Relaxed structures from a DFT study of Cu at the Σ3 (112)[1-10] symmetric tilt grain boundary in fcc Rh

They can include metastable forms and reference structures, such as a clean host or a free molecule. Learned potentials proposed many of the starting structures, and made any amorphous part.

A periodic cell (1 Cu and 127 Rh atoms), relaxed in r2SCAN with the first 24 atoms held:
128
Lattice="5.3749 6.5829 0 -5.3749 6.5829 0 0 0 25.2378" pbc="T T T"
Rh 0.672 1.58 0.533
Rh -2.016 8.163 0.533
Rh 0.672 8.163 0.533
Rh 3.359 8.163 0.533
Rh -3.359 6.036 1.347
Rh -0.672 6.036 1.347
Rh 2.016 6.036 1.347
Rh 4.703 6.036 1.347
Rh -2.016 3.812 1.971
Rh 0.672 3.812 1.971
Rh -2.016 10.395 1.971
Rh 0.672 10.395 1.971
Rh -4.703 7.104 23.267
Rh -2.016 7.104 23.267
Rh 0.672 7.104 23.267
Rh 3.359 7.104 23.267
Rh -0.672 2.744 23.891
Rh 2.016 2.744 23.891
Rh -0.672 9.327 23.891
Rh 2.016 9.327 23.891
Rh -2.016 4.871 24.705
Rh 0.672 4.871 24.705
Rh 3.359 4.871 24.705
Rh 0.672 11.454 24.705
Rh -0.672 1.646 2.818
Rh -3.36 8.228 2.815
Rh -0.672 8.231 2.817
Rh 2.017 8.228 2.815
Rh -4.704 6.023 3.649
Rh -2.016 6.026 3.644
Rh 0.673 6.025 3.643
Rh 3.361 6.023 3.649
Rh -0.673 3.842 4.337
Rh 2.015 3.835 4.336
Rh -0.673 10.418 4.341
Rh 2.014 10.419 4.336
Rh -2.013 8.235 5.149
Rh 0.669 8.235 5.149
Rh 0.672 1.651 5.151
Rh 3.359 8.233 5.151
Rh -3.361 6.044 5.959
Rh -0.673 6.045 5.954
Rh 2.016 6.044 5.959
Rh 4.702 6.035 5.966
Rh -2.015 3.843 6.662
Rh 0.672 3.843 6.662
Rh -2.018 10.418 6.674
Rh 0.676 10.418 6.674
Rh -0.673 1.647 7.473
Rh -3.356 8.237 7.47
Rh -0.673 8.241 7.476
Rh 2.011 8.238 7.47
Rh -4.705 6.041 8.291
Rh 3.363 6.04 8.29
Rh -2.014 6.052 8.282
Rh 0.673 6.052 8.282
Rh -0.673 3.863 8.974
Rh 1.998 3.863 8.972
Cu -0.672 10.437 8.967
Rh 2.03 10.446 8.971
Rh 0.67 1.656 9.804
Rh -2.015 8.245 9.798
Rh 0.668 8.245 9.797
Rh 3.359 8.239 9.804
Rh -3.358 6.08 10.644
Rh -0.672 6.075 10.646
Rh 2.014 6.08 10.642
Rh 4.703 6.078 10.642
Rh -2.008 10.448 11.243
Rh 0.663 10.448 11.243
Rh -2.018 3.842 11.272
Rh 0.673 3.842 11.272
Rh -0.673 1.716 12.082
Rh -3.357 8.313 12.082
Rh -0.673 8.318 12.078
Rh 2.011 8.312 12.081
Rh -3.364 4.999 13.142
Rh -0.673 5.005 13.146
Rh 2.017 5 13.142
Rh -0.673 11.587 13.136
Rh -4.703 7.133 13.958
Rh -2.017 7.128 13.951
Rh 0.673 7.129 13.951
Rh 3.359 7.133 13.957
Rh -0.673 2.773 14.583
Rh 2.016 2.772 14.59
Rh -0.673 9.354 14.588
Rh 2.014 9.354 14.59
Rh -2.016 4.94 15.429
Rh 0.671 4.941 15.429
Rh 3.359 4.94 15.427
Rh 0.671 11.523 15.427
Rh -3.359 7.147 16.255
Rh -0.672 7.146 16.254
Rh 2.015 7.147 16.255
Rh 4.702 7.146 16.255
Rh -2.016 2.752 16.951
Rh 0.672 2.752 16.951
Rh -2.015 9.334 16.951
Rh 0.67 9.334 16.951
Rh -3.361 4.939 17.763
Rh -0.672 4.94 17.765
Rh 2.016 4.939 17.763
Rh -0.672 11.522 17.762
Rh -4.703 7.13 18.567
Rh -2.015 7.13 18.567
Rh 0.672 7.13 18.568
Rh 3.36 7.13 18.567
Rh -0.673 2.75 19.281
Rh 2.015 2.749 19.282
Rh -0.672 9.332 19.282
Rh 2.015 9.332 19.282
Rh -2.016 4.94 20.085
Rh 0.672 4.939 20.085
Rh 3.359 4.94 20.086
Rh 0.672 11.523 20.086
Rh -3.359 7.127 20.899
Rh -0.672 7.126 20.9
Rh 2.015 7.127 20.899
Rh 4.703 7.126 20.899
Rh -2.015 2.731 21.592
Rh 0.672 2.731 21.592
Rh -2.015 9.314 21.592
Rh 0.672 9.313 21.592
Rh -3.359 4.937 22.42
Rh -0.672 4.937 22.422
Rh 2.016 4.937 22.42
Rh -0.672 11.519 22.42

A periodic cell (1 Cu and 127 Rh atoms), relaxed in r2SCAN with the first 24 atoms held:
128
Lattice="5.3749 6.5829 0 -5.3749 6.5829 0 0 0 25.2378" pbc="T T T"
Rh 0.672 1.58 0.533
Rh -2.016 8.163 0.533
Rh 0.672 8.163 0.533
Rh 3.359 8.163 0.533
Rh -3.359 6.036 1.347
Rh -0.672 6.036 1.347
Rh 2.016 6.036 1.347
Rh 4.703 6.036 1.347
Rh -2.016 3.812 1.971
Rh 0.672 3.812 1.971
Rh -2.016 10.395 1.971
Rh 0.672 10.395 1.971
Rh -4.703 7.104 23.267
Rh -2.016 7.104 23.267
Rh 0.672 7.104 23.267
Rh 3.359 7.104 23.267
Rh -0.672 2.744 23.891
Rh 2.016 2.744 23.891
Rh -0.672 9.327 23.891
Rh 2.016 9.327 23.891
Rh -2.016 4.871 24.705
Rh 0.672 4.871 24.705
Rh 3.359 4.871 24.705
Rh 0.672 11.454 24.705
Rh -0.672 1.646 2.818
Rh -3.359 8.227 2.817
Rh -0.672 8.227 2.817
Rh 2.015 8.229 2.818
Rh -4.704 6.021 3.646
Rh -2.016 6.018 3.646
Rh 0.672 6.021 3.647
Rh 3.359 6.018 3.647
Rh -0.67 3.833 4.345
Rh 2.015 3.831 4.337
Rh -0.674 10.414 4.337
Rh 2.011 10.416 4.345
Rh 0.671 1.644 5.151
Rh -2.017 8.228 5.155
Rh 0.672 8.226 5.151
Rh 3.359 8.227 5.152
Rh -3.362 6.038 5.956
Rh -0.672 6.038 5.956
Rh 2.015 6.036 5.961
Rh 4.7 6.036 5.961
Rh -2.016 3.84 6.673
Rh 0.673 3.834 6.67
Rh -2.016 10.416 6.676
Rh 0.67 10.417 6.669
Rh -0.673 1.643 7.474
Rh -3.359 8.227 7.474
Rh -0.675 8.227 7.474
Rh 2.013 8.225 7.474
Rh -4.705 6.038 8.296
Rh -2.016 6.038 8.29
Rh 0.673 6.038 8.296
Rh 3.359 6.027 8.299
Rh 2.008 3.841 8.99
Rh -0.674 3.852 8.974
Rh -0.668 10.424 8.99
Rh 2.014 10.436 8.974
Rh 0.674 1.643 9.814
Rh -2.018 8.227 9.8
Rh 0.666 8.225 9.813
Rh 3.357 8.224 9.808
Rh -3.358 6.074 10.668
Rh -0.677 6.074 10.668
Rh 2.018 6.058 10.651
Rh 4.698 6.059 10.651
Cu -2.018 10.434 11.243
Rh -2.018 3.837 11.27
Rh 0.652 3.832 11.267
Rh 0.687 10.415 11.267
Rh -0.678 1.714 12.092
Rh -3.361 8.337 12.081
Rh -0.676 8.338 12.081
Rh 2.015 8.297 12.093
Rh 2.021 4.979 13.13
Rh -0.684 11.562 13.13
Rh -3.366 4.989 13.151
Rh -0.672 4.989 13.151
Rh -4.698 7.113 13.946
Rh -2.017 7.122 13.938
Rh 0.663 7.113 13.946
Rh 3.357 7.1 13.948
Rh 2.01 2.748 14.594
Rh -0.675 2.756 14.587
Rh -0.672 9.331 14.594
Rh 2.013 9.339 14.588
Rh -2.018 4.926 15.428
Rh 0.671 4.921 15.426
Rh 3.356 4.919 15.414
Rh 0.667 11.504 15.425
Rh 2.011 7.129 16.245
Rh 4.703 7.129 16.245
Rh -3.36 7.131 16.254
Rh -0.676 7.131 16.253
Rh -2.017 2.735 16.949
Rh 0.67 2.735 16.951
Rh -2.018 9.319 16.952
Rh 0.67 9.318 16.951
Rh -3.363 4.926 17.758
Rh -0.672 4.926 17.758
Rh 2.015 4.926 17.761
Rh -0.675 11.508 17.761
Rh -4.705 7.118 18.563
Rh -2.017 7.117 18.566
Rh 0.672 7.118 18.563
Rh 3.358 7.117 18.561
Rh -0.674 2.739 19.281
Rh 2.014 2.739 19.282
Rh -0.673 9.322 19.282
Rh 2.014 9.321 19.281
Rh -2.017 4.93 20.083
Rh 0.671 4.93 20.084
Rh 3.359 4.932 20.084
Rh 0.671 11.514 20.084
Rh -3.36 7.119 20.897
Rh -0.673 7.119 20.897
Rh 2.014 7.12 20.896
Rh 4.703 7.119 20.896
Rh -2.016 2.725 21.592
Rh 0.671 2.725 21.592
Rh -2.016 9.307 21.592
Rh 0.672 9.308 21.593
Rh -3.361 4.934 22.42
Rh -0.671 4.934 22.42
Rh 2.015 4.934 22.42
Rh -0.673 11.517 22.421

A periodic cell (1 Cu and 127 Rh atoms), relaxed in r2SCAN with the first 24 atoms held:
128
Lattice="5.3749 6.5829 0 -5.3749 6.5829 0 0 0 25.2378" pbc="T T T"
Rh 0.672 1.58 0.533
Rh -2.016 8.163 0.533
Rh 0.672 8.163 0.533
Rh 3.359 8.163 0.533
Rh -3.359 6.036 1.347
Rh -0.672 6.036 1.347
Rh 2.016 6.036 1.347
Rh 4.703 6.036 1.347
Rh -2.016 3.812 1.971
Rh 0.672 3.812 1.971
Rh -2.016 10.395 1.971
Rh 0.672 10.395 1.971
Rh -4.703 7.104 23.267
Rh -2.016 7.104 23.267
Rh 0.672 7.104 23.267
Rh 3.359 7.104 23.267
Rh -0.672 2.744 23.891
Rh 2.016 2.744 23.891
Rh -0.672 9.327 23.891
Rh 2.016 9.327 23.891
Rh -2.016 4.871 24.705
Rh 0.672 4.871 24.705
Rh 3.359 4.871 24.705
Rh 0.672 11.454 24.705
Rh -0.672 1.644 2.817
Rh -3.36 8.225 2.818
Rh -0.672 8.226 2.817
Rh 2.016 8.225 2.818
Rh -4.704 6.019 3.646
Rh -2.015 6.017 3.645
Rh 0.671 6.017 3.645
Rh 3.36 6.019 3.646
Rh -0.673 3.827 4.339
Rh 2.015 3.829 4.337
Rh -0.673 10.41 4.337
Rh 2.014 10.412 4.337
Rh 0.674 1.64 5.159
Rh -2.015 8.222 5.15
Rh 0.671 8.223 5.151
Rh 3.356 8.222 5.159
Rh -3.361 6.029 5.956
Rh -0.674 6.031 5.956
Rh 2.014 6.029 5.956
Rh 4.701 6.03 5.957
Rh -2.017 3.827 6.667
Rh 0.673 3.827 6.667
Rh -2.014 10.408 6.672
Rh 0.67 10.408 6.672
Rh -0.673 1.644 7.476
Rh -3.359 8.215 7.476
Rh -0.673 8.217 7.475
Rh 2.013 8.215 7.477
Rh -4.703 6.029 8.287
Rh -2.013 6.029 8.287
Rh 0.669 6.029 8.287
Rh 3.358 6.029 8.288
Rh -0.673 3.843 8.981
Rh 2.016 3.837 8.981
Rh -0.673 10.419 8.99
Rh 2.012 10.42 8.98
Rh 0.671 1.636 9.805
Rh -2.019 8.209 9.812
Rh 0.672 8.208 9.812
Rh 3.357 8.219 9.806
Rh -0.673 6.041 10.635
Rh 2.012 6.05 10.652
Rh 4.701 6.043 10.651
Rh -3.359 6.05 10.651
Rh -2.02 3.822 11.281
Rh 0.673 3.822 11.281
Rh -2.013 10.4 11.281
Rh 0.667 10.401 11.28
Rh -0.674 1.698 12.09
Rh -3.367 8.281 12.083
Cu -0.674 8.29 12.093
Rh 2.018 8.282 12.083
Rh -3.365 5.001 13.151
Rh -0.675 5.003 13.15
Rh 2.015 5.002 13.151
Rh -0.675 11.58 13.153
Rh -2.012 7.139 13.948
Rh 0.666 7.139 13.949
Rh -4.701 7.123 13.967
Rh 3.354 7.123 13.967
Rh -0.674 2.77 14.588
Rh 2.013 2.769 14.58
Rh -0.674 9.349 14.61
Rh 2.014 9.351 14.579
Rh -2.019 4.938 15.429
Rh 0.67 4.937 15.429
Rh 3.356 4.936 15.435
Rh 0.67 11.518 15.435
Rh -0.674 7.149 16.246
Rh -3.358 7.143 16.257
Rh 2.011 7.143 16.257
Rh 4.701 7.142 16.259
Rh 0.671 2.75 16.949
Rh -2.018 2.75 16.948
Rh -2.018 9.332 16.956
Rh 0.67 9.331 16.956
Rh -3.359 4.937 17.766
Rh -0.674 4.937 17.765
Rh 2.012 4.937 17.766
Rh -0.674 11.519 17.767
Rh -4.702 7.128 18.564
Rh -2.014 7.126 18.568
Rh 0.67 7.126 18.569
Rh 3.356 7.127 18.564
Rh -0.674 2.745 19.281
Rh 2.015 2.746 19.28
Rh -0.674 9.329 19.284
Rh 2.014 9.33 19.28
Rh -2.016 4.936 20.087
Rh 0.671 4.936 20.087
Rh 3.359 4.939 20.087
Rh 0.671 11.521 20.087
Rh -3.359 7.125 20.898
Rh -0.672 7.125 20.901
Rh 2.015 7.125 20.898
Rh 4.702 7.125 20.899
Rh -2.016 2.729 21.593
Rh 0.671 2.728 21.593
Rh -2.017 9.312 21.592
Rh 0.672 9.313 21.593
Rh -3.36 4.936 22.421
Rh -0.672 4.937 22.422
Rh 2.015 4.936 22.421
Rh -0.672 11.519 22.421

A periodic cell (1 Cu and 127 Rh atoms), relaxed in r2SCAN with the first 24 atoms held:
128
Lattice="5.3749 6.5829 0 -5.3749 6.5829 0 0 0 25.2378" pbc="T T T"
Rh 0.672 1.58 0.533
Rh -2.016 8.163 0.533
Rh 0.672 8.163 0.533
Rh 3.359 8.163 0.533
Rh -3.359 6.036 1.347
Rh -0.672 6.036 1.347
Rh 2.016 6.036 1.347
Rh 4.703 6.036 1.347
Rh -2.016 3.812 1.971
Rh 0.672 3.812 1.971
Rh -2.016 10.395 1.971
Rh 0.672 10.395 1.971
Rh -4.703 7.104 23.267
Rh -2.016 7.104 23.267
Rh 0.672 7.104 23.267
Rh 3.359 7.104 23.267
Rh -0.672 2.744 23.891
Rh 2.016 2.744 23.891
Rh -0.672 9.327 23.891
Rh 2.016 9.327 23.891
Rh -2.016 4.871 24.705
Rh 0.672 4.871 24.705
Rh 3.359 4.871 24.705
Rh 0.672 11.454 24.705
Rh -0.672 1.643 2.816
Rh -3.36 8.228 2.815
Rh -0.672 8.226 2.816
Rh 2.016 8.228 2.815
Rh -4.704 6.02 3.643
Rh 3.36 6.021 3.643
Rh -2.017 6.021 3.65
Rh 0.673 6.021 3.65
Rh -0.673 3.83 4.336
Rh 2.013 3.831 4.334
Rh -0.673 10.416 4.336
Rh 2.015 10.414 4.334
Rh -2.016 8.23 5.149
Rh 0.671 8.23 5.148
Rh 0.671 1.645 5.152
Rh 3.359 8.227 5.151
Rh -3.359 6.037 5.949
Rh 2.012 6.037 5.948
Rh -0.674 6.044 5.961
Rh 4.701 6.037 5.958
Rh -2.015 3.835 6.667
Rh 0.672 3.836 6.667
Rh -2.015 10.418 6.664
Rh 0.671 10.418 6.664
Rh -0.673 1.641 7.478
Rh -3.361 8.223 7.472
Rh -0.673 8.232 7.476
Rh 2.016 8.223 7.471
Rh -4.704 6.035 8.283
Rh -2.018 6.041 8.286
Rh 0.674 6.041 8.285
Rh 3.36 6.035 8.283
Rh -0.674 3.851 8.976
Rh 2.017 3.851 8.977
Rh -0.673 10.445 8.975
Rh 2.011 10.434 8.977
Rh 0.67 1.637 9.805
Rh -2.018 8.23 9.804
Rh 0.672 8.231 9.803
Rh 3.358 8.22 9.806
Rh -3.36 6.06 10.649
Rh 2.013 6.059 10.649
Rh -0.673 6.063 10.652
Cu 4.702 6.059 10.659
Rh -2.017 3.832 11.27
Rh 0.669 3.832 11.27
Rh -2.019 10.425 11.268
Rh 0.671 10.426 11.267
Rh -0.674 1.707 12.087
Rh -3.362 8.302 12.086
Rh -0.674 8.305 12.083
Rh 2.013 8.303 12.086
Rh -0.675 11.56 13.15
Rh -3.365 4.989 13.151
Rh -0.675 4.988 13.151
Rh 2.014 4.989 13.151
Rh -4.704 7.115 13.956
Rh -2.016 7.118 13.956
Rh 0.668 7.117 13.956
Rh 3.357 7.115 13.957
Rh -0.674 2.757 14.59
Rh 2.011 2.758 14.591
Rh -0.674 9.341 14.596
Rh 2.015 9.34 14.591
Rh -2.018 4.929 15.432
Rh 0.67 4.929 15.433
Rh 3.357 4.928 15.436
Rh 0.67 11.512 15.436
Rh -3.36 7.135 16.257
Rh -0.674 7.14 16.255
Rh 2.013 7.135 16.256
Rh 4.701 7.136 16.257
Rh -2.016 2.741 16.954
Rh 0.669 2.741 16.954
Rh -2.018 9.323 16.957
Rh 0.672 9.324 16.957
Rh -3.361 4.929 17.767
Rh -0.674 4.93 17.767
Rh 2.014 4.93 17.767
Rh -0.673 11.512 17.767
Rh -4.703 7.121 18.569
Rh -2.016 7.121 18.569
Rh 0.671 7.121 18.569
Rh 3.358 7.12 18.569
Rh -0.673 2.741 19.284
Rh 2.013 2.741 19.284
Rh -0.673 9.324 19.285
Rh 2.015 9.324 19.285
Rh -2.016 4.933 20.088
Rh 0.671 4.933 20.088
Rh 3.358 4.933 20.088
Rh 0.671 11.516 20.088
Rh -3.36 7.122 20.9
Rh -0.672 7.122 20.9
Rh 2.015 7.122 20.9
Rh 4.702 7.122 20.901
Rh -2.016 2.726 21.594
Rh 0.671 2.726 21.594
Rh -2.016 9.309 21.594
Rh 0.672 9.309 21.594
Rh -3.359 4.935 22.422
Rh -0.672 4.935 22.422
Rh 2.015 4.934 22.422
Rh -0.672 11.518 22.422

A periodic cell (1 Cu and 127 Rh atoms), relaxed in r2SCAN with the first 24 atoms held:
128
Lattice="5.3749 6.5829 0 -5.3749 6.5829 0 0 0 25.2378" pbc="T T T"
Rh 0.672 1.58 0.533
Rh -2.016 8.163 0.533
Rh 0.672 8.163 0.533
Rh 3.359 8.163 0.533
Rh -3.359 6.036 1.347
Rh -0.672 6.036 1.347
Rh 2.016 6.036 1.347
Rh 4.703 6.036 1.347
Rh -2.016 3.812 1.971
Rh 0.672 3.812 1.971
Rh -2.016 10.395 1.971
Rh 0.672 10.395 1.971
Rh -4.703 7.104 23.267
Rh -2.016 7.104 23.267
Rh 0.672 7.104 23.267
Rh 3.359 7.104 23.267
Rh -0.672 2.744 23.891
Rh 2.016 2.744 23.891
Rh -0.672 9.327 23.891
Rh 2.016 9.327 23.891
Rh -2.016 4.871 24.705
Rh 0.672 4.871 24.705
Rh 3.359 4.871 24.705
Rh 0.672 11.454 24.705
Rh -0.669 1.646 2.822
Rh -3.358 8.228 2.816
Rh -0.672 8.229 2.815
Rh 2.014 8.229 2.822
Rh -4.703 6.022 3.645
Rh -2.015 6.024 3.648
Rh 0.673 6.023 3.645
Rh 3.36 6.023 3.645
Rh -0.672 3.837 4.334
Rh 2.017 3.835 4.339
Rh -0.674 10.418 4.339
Rh 2.015 10.42 4.334
Rh 0.674 1.649 5.15
Rh -2.015 8.231 5.153
Rh 0.67 8.232 5.15
Rh 3.36 8.238 5.153
Rh -3.358 6.044 5.954
Rh -0.674 6.044 5.955
Rh 2.014 6.042 5.957
Rh 4.703 6.042 5.957
Rh -2.014 3.842 6.671
Rh 0.673 3.839 6.669
Rh -2.014 10.418 6.676
Rh 0.674 10.422 6.669
Rh -0.67 1.65 7.469
Rh -3.363 8.228 7.476
Rh -0.667 8.228 7.476
Rh 2.015 8.233 7.469
Rh -4.697 6.046 8.286
Rh 0.669 6.046 8.286
Rh 3.361 6.042 8.291
Rh -2.014 6.05 8.297
Rh -0.671 3.857 8.977
Rh 2.018 3.852 8.982
Rh -0.673 10.434 8.982
Rh 2.016 10.441 8.977
Rh 0.67 1.647 9.803
Cu -2.015 8.229 9.766
Rh 0.675 8.23 9.803
Rh 3.36 8.235 9.803
Rh -3.365 6.072 10.645
Rh -0.666 6.072 10.643
Rh 2.021 6.065 10.653
Rh 4.698 6.066 10.653
Rh -2.014 3.846 11.27
Rh 0.676 3.839 11.275
Rh -2.014 10.389 11.274
Rh 0.67 10.421 11.275
Rh -0.672 1.717 12.088
Rh -3.351 8.293 12.057
Rh -0.678 8.292 12.057
Rh 2.016 8.299 12.087
Rh -3.358 5.011 13.149
Rh -0.673 5.012 13.149
Rh 2.019 5.013 13.149
Rh -0.676 11.596 13.148
Rh -4.693 7.144 13.958
Rh -2.014 7.143 13.951
Rh 0.665 7.144 13.959
Rh 3.36 7.136 13.963
Rh -0.67 2.781 14.591
Rh 2.017 2.782 14.587
Rh -0.672 9.365 14.587
Rh 2.015 9.363 14.591
Rh -2.015 4.949 15.431
Rh 0.674 4.952 15.429
Rh 3.36 4.952 15.434
Rh 0.67 11.534 15.428
Rh -3.359 7.157 16.258
Rh -0.671 7.157 16.258
Rh 2.016 7.156 16.26
Rh 4.704 7.156 16.26
Rh -2.015 9.343 16.95
Rh -2.015 2.76 16.952
Rh 0.672 2.761 16.953
Rh 0.673 9.344 16.953
Rh -3.359 4.947 17.764
Rh -0.671 4.947 17.764
Rh 2.015 4.947 17.766
Rh -0.671 11.53 17.766
Rh -4.701 7.137 18.57
Rh -2.014 7.135 18.57
Rh 0.672 7.137 18.57
Rh 3.361 7.136 18.571
Rh -0.671 2.756 19.282
Rh 2.017 2.755 19.282
Rh -0.673 9.338 19.282
Rh 2.015 9.339 19.283
Rh -2.015 4.945 20.087
Rh 0.673 4.945 20.087
Rh 3.36 4.945 20.087
Rh 0.673 11.528 20.087
Rh -3.359 7.131 20.901
Rh -0.671 7.131 20.901
Rh 2.016 7.131 20.9
Rh 4.704 7.131 20.9
Rh -2.015 2.734 21.592
Rh 0.672 2.735 21.593
Rh -2.015 9.317 21.593
Rh 0.673 9.318 21.593
Rh -3.359 4.939 22.421
Rh -0.671 4.939 22.422
Rh 2.016 4.939 22.421
Rh -0.672 11.522 22.422

A periodic cell (1 Cu and 128 Rh atoms), relaxed in r2SCAN with the first 24 atoms held:
129
Lattice="5.3749 6.5829 0 -5.3749 6.5829 0 0 0 25.2378" pbc="T T T"
Rh 0.672 1.58 0.533
Rh -2.016 8.163 0.533
Rh 0.672 8.163 0.533
Rh 3.359 8.163 0.533
Rh -3.359 6.036 1.347
Rh -0.672 6.036 1.347
Rh 2.016 6.036 1.347
Rh 4.703 6.036 1.347
Rh -2.016 3.812 1.971
Rh 0.672 3.812 1.971
Rh -2.016 10.395 1.971
Rh 0.672 10.395 1.971
Rh -4.703 7.104 23.267
Rh -2.016 7.104 23.267
Rh 0.672 7.104 23.267
Rh 3.359 7.104 23.267
Rh -0.672 2.744 23.891
Rh 2.016 2.744 23.891
Rh -0.672 9.327 23.891
Rh 2.016 9.327 23.891
Rh -2.016 4.871 24.705
Rh 0.672 4.871 24.705
Rh 3.359 4.871 24.705
Rh 0.672 11.454 24.705
Rh -0.671 1.642 2.801
Rh -3.359 8.226 2.803
Rh -0.671 8.226 2.803
Rh 2.016 8.225 2.801
Rh -4.703 6.016 3.626
Rh -2.015 6.018 3.626
Rh 0.673 6.016 3.626
Rh 3.36 6.015 3.625
Rh -0.677 3.828 4.308
Rh 2.013 3.829 4.316
Rh -0.671 10.412 4.315
Rh 2.019 10.411 4.309
Rh 0.669 1.64 5.122
Rh -2.016 8.223 5.124
Rh 0.674 8.223 5.122
Rh 3.359 8.223 5.116
Rh -3.359 6.031 5.918
Rh -0.674 6.031 5.918
Rh 2.015 6.03 5.92
Rh 4.701 6.03 5.921
Rh -2.015 3.824 6.636
Rh 0.661 3.828 6.623
Rh -2.015 10.411 6.625
Rh 0.684 10.411 6.622
Rh -0.68 1.631 7.428
Rh -3.365 8.217 7.426
Rh -0.667 8.217 7.426
Rh 2.022 8.213 7.428
Rh -4.699 6.028 8.228
Rh -2.015 6.021 8.23
Rh 0.668 6.029 8.228
Rh 3.36 6.036 8.24
Rh -0.675 3.829 8.945
Rh 1.987 3.837 8.896
Rh -0.645 10.419 8.895
Rh 2.018 10.412 8.945
Rh 0.668 1.637 9.742
Rh 0.673 8.221 9.742
Rh -2.017 8.216 9.753
Rh 3.358 8.229 9.768
Rh -3.358 6 10.562
Rh -0.675 5.999 10.563
Rh 1.992 6.08 10.591
Rh 4.725 6.08 10.592
Rh -2.016 10.548 11.022
Rh -2.017 3.819 11.275
Rh 0.691 3.812 11.255
Rh 0.651 10.396 11.255
Rh -3.454 8.108 11.994
Rh -0.58 8.109 11.994
Rh -0.677 1.691 12.074
Rh 2.018 8.274 12.074
Rh -3.365 5.044 13.138
Rh -0.671 5.043 13.138
Rh 1.978 5.11 13.119
Cu -2.018 9.657 13.108
Rh -0.638 11.692 13.119
Rh -4.707 7.17 14.012
Rh -2.016 7.19 13.994
Rh 0.673 7.17 14.011
Rh 3.358 7.172 13.997
Rh -0.693 2.813 14.611
Rh 2.034 9.397 14.609
Rh 1.887 2.757 14.856
Rh -0.546 9.34 14.855
Rh -2.017 4.977 15.447
Rh 3.358 4.968 15.44
Rh 0.657 4.977 15.462
Rh 0.684 11.56 15.463
Rh -3.365 7.167 16.318
Rh -0.669 7.168 16.317
Rh 2.023 7.173 16.293
Rh 4.693 7.173 16.294
Rh -2.017 2.784 16.999
Rh -2.017 9.365 17.046
Rh 0.632 2.779 17.061
Rh 0.709 9.361 17.061
Rh -3.356 4.965 17.8
Rh -0.677 4.965 17.8
Rh 2.015 4.965 17.79
Rh -0.674 11.548 17.79
Rh -4.711 7.145 18.61
Rh -2.016 7.147 18.611
Rh 0.679 7.146 18.61
Rh 3.359 7.149 18.603
Rh -0.687 2.762 19.343
Rh 2.008 2.767 19.328
Rh 2.028 9.344 19.343
Rh -0.667 9.35 19.328
Rh -2.016 4.953 20.112
Rh 0.671 4.952 20.109
Rh 3.359 4.953 20.108
Rh 0.672 11.535 20.109
Rh -3.36 7.137 20.924
Rh -0.671 7.137 20.924
Rh 2.017 7.136 20.923
Rh 4.702 7.136 20.923
Rh -2.016 2.739 21.631
Rh 0.67 2.74 21.619
Rh -2.016 9.324 21.61
Rh 0.673 9.323 21.619
Rh -3.36 4.944 22.434
Rh -0.672 4.945 22.434
Rh 2.015 4.943 22.433
Rh -0.672 11.526 22.433
